Relaxed structures: Fm-3m NaBr(100) on I-4 Cu2ZnGeTe4(001)

4 cells of NaBr(100) on 2 of Cu2ZnGeTe4(001), with [01-1] along [110]; the film is strained by +1.8% and +1.8% in the plane and −0.5% along its normal. The learned potential PET-MAD placed the film on the substrate, for up to three pairs of terminations. DFT then relaxed up to 6 Å on each side of the interface, with the rest of the substrate held and the rest of the film rigid, and the same atoms of each slab alone.

The interface (28 Br, 16 Cu, 8 Ge, 28 Na, 32 Te and 8 Zn atoms), relaxed in r2SCAN+rVV10:
120
Lattice="5.9938 5.9938 0 -5.9938 5.9938 0 0 0 56" pbc="T T F"
Ge 1.368 9.97 6.945
Te 1.425 7.291 7.055
Te 1.09 2.091 7.27
Te -1.075 3.926 7.281
Te -1.348 10.322 7.254
Cu 3.636 6.529 8.066
Cu 2.914 8.94 8.688
Zn 0.06 0.183 8.758
Cu 2.967 3.017 8.765
Zn -0.08 5.886 8.775
Te -1.522 7.536 10.224
Te 1.458 10.464 10.232
Te 1.525 4.445 10.319
Te -1.576 1.617 10.354
Cu 0 2.997 11.796
Ge -2.997 5.994 11.796
Ge 2.997 5.994 11.796
Cu 0 8.991 11.796
Te 1.432 1.493 13.303
Te -1.432 4.501 13.303
Te 1.432 7.486 13.303
Te -1.432 10.495 13.303
Cu 0 0 14.778
Zn -2.997 2.997 14.778
Zn 2.997 2.997 14.778
Cu 0 5.994 14.778
Te -4.501 4.562 16.253
Te 1.493 4.562 16.253
Te -1.493 7.426 16.253
Te 4.501 7.426 16.253
Ge 0 2.997 17.761
Cu -2.997 5.994 17.761
Cu 2.997 5.994 17.761
Ge 0 8.991 17.761
Te -1.565 4.489 19.268
Te 4.429 4.489 19.268
Te -4.429 7.498 19.268
Te 1.565 7.498 19.268
Zn 0 0 20.743
Cu -2.997 2.997 20.743
Cu 2.997 2.997 20.743
Zn 0 5.994 20.743
Te -1.504 1.565 22.218
Te 1.504 4.429 22.218
Te -1.504 7.559 22.218
Te 1.504 10.423 22.218
Cu 0 2.997 23.725
Ge -2.997 5.994 23.725
Ge 2.997 5.994 23.725
Cu 0 8.991 23.725
Te 1.522 1.606 25.204
Te -1.458 4.463 25.211
Te -1.289 10.607 25.188
Te 1.398 7.44 25.255
Zn 3.171 3.21 26.733
Zn -3.042 3.056 26.77
Cu -0.214 6.027 26.771
Cu -5.89 6.086 26.783
Cu -3.643 6.299 27.982
Te 1.394 4.535 28.165
Te 1.12 10.136 28.219
Te 4.313 7.346 28.267
Te -1.514 7.594 28.274
Ge 0.811 2.014 28.648
Br 1.146 1.699 31.291
Br -1.75 4.66 31.41
Na 1.244 10.55 31.422
Br 4.238 4.654 31.475
Na 1.259 4.775 31.467
Br 1.234 7.641 31.494
Na -1.673 7.671 31.458
Na 4.098 7.655 31.507
Na -1.771 4.667 34.327
Na 1.209 1.675 34.43
Br 1.221 4.641 34.382
Na 4.224 4.663 34.352
Br -1.813 7.657 34.371
Na 1.213 7.665 34.378
Br 4.237 7.667 34.396
Br 1.23 10.692 34.36
Br 1.221 1.67 37.308
Br -1.776 4.667 37.308
Na 1.221 4.667 37.308
Br 4.218 4.667 37.308
Na -1.775 7.664 37.308
Br 1.221 7.664 37.308
Na 4.218 7.664 37.308
Na 1.221 10.661 37.308
Na 1.221 1.67 40.239
Na -1.776 4.667 40.239
Br 1.221 4.667 40.239
Na 4.218 4.667 40.239
Br -1.775 7.664 40.239
Na 1.221 7.664 40.239
Br 4.218 7.664 40.239
Br 1.221 10.661 40.239
Br 1.221 1.67 43.171
Br -1.776 4.667 43.171
Na 1.221 4.667 43.171
Br 4.218 4.667 43.171
Na -1.775 7.664 43.171
Br 1.221 7.664 43.171
Na 4.218 7.664 43.171
Na 1.221 10.661 43.171
Na 1.234 1.676 46.124
Na -1.763 4.673 46.124
Br 1.223 4.666 46.088
Na 4.231 4.673 46.124
Br -1.774 7.662 46.088
Na 1.234 7.67 46.124
Br 4.22 7.662 46.088
Br 1.223 10.659 46.088
Na 1.226 4.667 48.97
Na -1.771 7.664 48.97
Na 4.223 7.664 48.97
Na 1.226 10.661 48.97
Br 1.225 1.667 49.093
Br -1.772 4.664 49.093
Br 4.222 4.664 49.093
Br 1.225 7.661 49.093

The strained slab of Fm-3m NaBr(100) alone (28 Br and 28 Na atoms), relaxed in r2SCAN+rVV10:
56
Lattice="5.9938 5.9938 0 -5.9938 5.9938 0 0 0 30.72" pbc="T T F"
Br 1.232 1.662 6.506
Br -1.764 4.66 6.511
Br 4.222 4.667 6.512
Br 1.226 7.663 6.507
Na 1.232 4.659 6.632
Na -1.766 7.661 6.628
Na 4.237 7.662 6.631
Na 1.231 10.647 6.632
Na 1.233 1.668 9.468
Na -1.764 4.666 9.474
Br 1.226 4.663 9.509
Na 4.227 4.67 9.474
Br -1.77 7.663 9.51
Na 1.229 7.662 9.468
Br 4.227 7.663 9.511
Br 1.231 10.659 9.508
Br 1.222 1.67 12.429
Br -1.775 4.667 12.429
Na 1.222 4.667 12.429
Br 4.219 4.667 12.429
Na -1.775 7.663 12.429
Br 1.222 7.664 12.429
Na 4.219 7.663 12.429
Na 1.222 10.66 12.429
Na 1.222 1.67 15.36
Na -1.775 4.667 15.36
Br 1.222 4.667 15.36
Na 4.219 4.667 15.36
Br -1.775 7.663 15.36
Na 1.222 7.664 15.36
Br 4.219 7.663 15.36
Br 1.222 10.66 15.36
Br 1.222 1.67 18.292
Br -1.775 4.667 18.292
Na 1.222 4.667 18.292
Br 4.219 4.667 18.292
Na -1.775 7.663 18.292
Br 1.222 7.664 18.292
Na 4.219 7.663 18.292
Na 1.222 10.66 18.292
Na 1.235 1.675 21.244
Na -1.762 4.672 21.244
Br 1.223 4.665 21.209
Na 4.231 4.672 21.244
Br -1.774 7.662 21.209
Na 1.235 7.669 21.244
Br 4.22 7.662 21.209
Br 1.223 10.659 21.209
Na 1.227 4.667 24.091
Na -1.77 7.664 24.091
Na 4.224 7.664 24.091
Na 1.227 10.661 24.091
Br 1.226 1.667 24.214
Br -1.771 4.664 24.214
Br 4.223 4.664 24.214
Br 1.226 7.661 24.214
